Relaxed surfaces of Al3P2Se2Tl (I-4m2)

Miller indices refer to the conventional cell with roughly a = 3.9 Å, c = 25.3 Å. A slab's termination, or an adsorbate's site, needn't be the most stable one. Unless it was free, the lattice is the bulk crystal's, which may come from another functional.

A (001) slab (12 Al, 8 P, 8 Se and 4 Tl atoms), relaxed in r2SCAN+rVV10 with the first 18 atoms held:
32
Lattice="5.477 0 0 0 5.477 0 0 0 39.4275" pbc="T T F"
Al 2.739 0 13.457
Al 0 2.739 13.457
P 4.108 1.369 14.834
P 1.369 4.108 14.834
Al 0 0 16.205
Al 2.739 2.739 16.205
Se 1.369 1.369 17.682
Se 4.108 4.108 17.682
Tl 4.108 1.369 19.714
Tl 1.369 4.108 19.714
Se 1.369 1.369 21.745
Se 4.108 4.108 21.745
Al 2.739 0 23.223
Al 0 2.739 23.223
P 4.108 1.369 24.593
P 1.369 4.108 24.593
Al 0 0 25.971
Al 2.739 2.739 25.971
Tl 1.369 1.369 7.654
Se 4.108 1.369 9.277
Se 1.369 4.108 9.278
Al 2.769 2.768 10.73
Al 5.447 5.447 10.73
P 1.369 1.369 12.065
P 4.108 4.108 12.117
P 1.369 1.369 27.31
P 4.108 4.108 27.362
Al 2.708 0.03 28.697
Al 0.03 2.709 28.697
Se 4.108 1.369 30.15
Se 1.369 4.108 30.15
Tl 4.108 4.108 31.773
